Relaxed point defects in Ca4Ba3Cl2H12 (P-6)

Each is one defect in a periodic cell, named by the atoms that it adds and removes. Nearby atoms may have rearranged, and its site needn't be the most stable one. Unless it was free, the lattice is the bulk crystal's, which may come from another functional.

Na in place of one Ca atom (Ba9Ca11Cl6H36Na, charge -1), relaxed in r2SCAN:
63
Lattice="9.8528 0 0 4.9264 8.5328 0 0 0 12.0397" pbc="T T T"
H 3.738 0.713 0.019
Ca 6.126 0.941 0.004
H 10.351 2.133 0.026
Ca 2.685 2.756 -0.001
H 7.371 2.88 0.017
H 3.676 4.937 0.018
Cl 9.853 5.682 0.009
H 6.533 7.044 0.025
H 12.681 7.889 0.025
Na 14.777 8.531 0.497
Cl 4.934 2.848 1.94
Ba 9.102 3.248 2.033
H 11.736 3.645 1.999
H 7.151 5.085 1.998
Ba 12.335 6.261 2.034
Ba 8.11 7.562 2.037
H 10.679 8.335 2.002
H 8.265 0.827 2.468
H 1.516 0.961 2.487
H 5.002 6.741 2.464
H 3.964 0.695 4.015
Ca 6.33 0.956 4.027
Ca 2.591 2.565 4.023
H 7.28 3.083 4.007
H 3.546 4.758 4.009
Ca 5.862 5.003 4.023
Cl 9.854 5.685 3.974
Ca 0.001 0.001 4.144
H 10.175 2.282 4.102
H 6.733 7.112 4.1
H 12.642 7.672 4.099
H 8.323 0.84 6.018
H 1.483 0.899 6.015
Cl 4.938 2.856 6.007
Ba 9.003 3.378 6.03
H 11.68 3.573 6.019
H 7.111 5.17 6.02
Ba 12.275 6.117 6.029
H 4.957 6.806 6.021
Ba 8.265 7.582 6.026
H 10.767 8.321 6.021
Ca 9.852 0 7.944
H 10.176 2.284 7.94
H 6.738 7.113 7.945
H 12.639 7.667 7.943
H 3.973 0.7 8.029
Ca 6.33 0.957 8.029
Ca 2.595 2.572 8.029
H 7.273 3.089 8.038
H 3.546 4.749 8.033
Ca 5.864 5.001 8.03
Cl 9.852 5.686 8.099
H 8.192 0.843 9.511
H 1.572 1.019 9.501
H 5.025 6.659 9.523
Ba 9.113 3.198 10.034
Ba 12.373 6.294 10.033
Ba 8.065 7.58 10.036
Cl 4.933 2.848 10.13
H 11.741 3.666 10.063
H 7.172 5.071 10.062
H 10.66 8.331 10.064
Ca 5.981 4.84 12.037

Na in place of one Ca atom (Ba9Ca11Cl6H36Na, charge +1), loosely relaxed in r2SCAN:
63
Lattice="9.8528 0 0 4.9264 8.5328 0 0 0 12.0397" pbc="T T T"
H 3.726 0.729 -0.001
H 10.317 2.131 0.041
H 7.344 2.882 0.044
H 6.5 7.048 0.033
H 3.664 4.966 0.07
Cl 9.788 5.679 0.062
H 12.747 8.015 0.181
Cl 4.875 2.81 1.997
Ba 9.093 3.197 2
H 11.688 3.634 2.006
H 6.984 5.133 2.006
Ba 12.214 6.227 1.994
H 4.632 7.689 2.014
Ba 8.069 7.653 2.015
H 10.709 8.405 2.013
H 5.141 7.096 2.072
H 1.459 0.954 2.729
H 12.797 8.053 3.779
H 3.674 5.008 3.907
Cl 9.778 5.706 3.932
Ca 2.552 2.601 4.035
H 7.327 2.896 3.973
H 6.509 7 3.994
H 3.832 0.673 4.056
Ca 6.077 0.987 4.107
H 10.101 2.317 4.131
Ca 5.943 4.791 4.092
Ca 0.104 0.101 4.474
Cl 4.876 2.878 5.93
H 11.676 3.661 5.984
H 7.079 5.137 6.037
Ba 12.305 6.208 5.983
H 10.723 8.322 6.012
H 1.512 0.968 6.107
Ba 9.006 3.382 6.079
Ba 8.191 7.555 6.051
H 8.362 0.81 6.16
H 4.976 6.931 6.164
Ca 9.84 0.016 8.005
H 3.946 0.716 8.013
H 10.168 2.292 7.976
Ca 2.56 2.6 8.018
H 7.225 3.072 8.04
H 3.518 4.808 8.006
H 6.711 7.126 7.993
H 12.629 7.67 7.982
Ca 6.313 0.939 8.056
Ca 5.841 5.03 8.064
Cl 9.878 5.717 8.061
H 8.221 0.812 9.673
H 1.498 1.004 9.654
H 5.008 6.717 9.682
Ba 9.084 3.258 10.03
H 7.168 5.091 10.026
Ba 12.33 6.281 10.042
Ba 8.103 7.576 10.012
Cl 4.897 2.88 10.125
H 11.713 3.686 10.055
H 10.66 8.331 10.064
Na 0.019 0.023 11.413
Ca 5.977 4.833 11.935
Ca 6.073 0.98 11.965
Ca 2.655 2.75 11.993

Na in place of one Ca atom (Ba9Ca11Cl6H36Na, atomic moments summing to 0.2 μB), loosely relaxed in r2SCAN:
63
Lattice="9.8528 0 0 4.9264 8.5328 0 0 0 12.0397" pbc="T T T"
H 3.742 0.716 0.004
H 10.34 2.125 0.011
Ca 2.669 2.747 0.002
H 7.355 2.878 0.018
H 3.666 4.929 0.025
Cl 9.814 5.667 0.043
H 6.478 7.043 0.036
Cl 4.916 2.83 1.976
Ba 9.133 3.176 2.009
H 11.728 3.674 2
H 7.073 5.083 2.015
Ba 12.317 6.315 1.99
Ba 8.066 7.617 2.023
H 10.726 8.392 2.019
H 14.221 8.281 2.063
H 4.809 7.571 2.164
H 1.601 1.011 2.708
Cl 9.828 5.698 3.942
Ca 2.593 2.606 4.023
H 7.323 2.945 3.993
H 3.618 4.852 3.971
H 6.547 7.019 4.008
H 12.73 7.83 4.013
H 3.914 0.675 4.06
Ca 6.186 0.947 4.113
H 10.146 2.315 4.135
Ca 5.916 4.835 4.067
Ca 0.068 0.084 4.348
Cl 4.933 2.848 5.978
H 11.688 3.611 6.017
H 7.086 5.138 6.03
Ba 12.296 6.164 6.006
Ba 8.194 7.555 6.029
H 10.724 8.299 6.041
H 8.331 0.84 6.119
H 1.48 0.923 6.099
Ba 9.013 3.384 6.065
H 4.967 6.893 6.135
Ca 9.841 0.005 7.968
H 3.938 0.686 8.017
Ca 6.308 0.944 8.046
H 10.165 2.286 7.972
Ca 2.57 2.559 8.027
H 7.252 3.076 8.049
H 3.534 4.761 8.016
H 6.722 7.106 7.983
H 12.626 7.67 7.971
Ca 5.846 5.007 8.055
Cl 9.846 5.707 8.066
H 8.228 0.822 9.642
H 1.492 0.966 9.606
H 4.991 6.726 9.627
Ba 9.094 3.251 10.02
H 7.151 5.084 10.046
Ba 12.313 6.247 10.025
Ba 8.094 7.572 10.026
H 10.652 8.317 10.04
Cl 4.914 2.849 10.116
H 11.722 3.644 10.053
Na 9.819 0.003 11.455
Ca 6.114 0.939 11.988
Ca 5.971 4.821 11.998
H 12.654 7.878 12.033
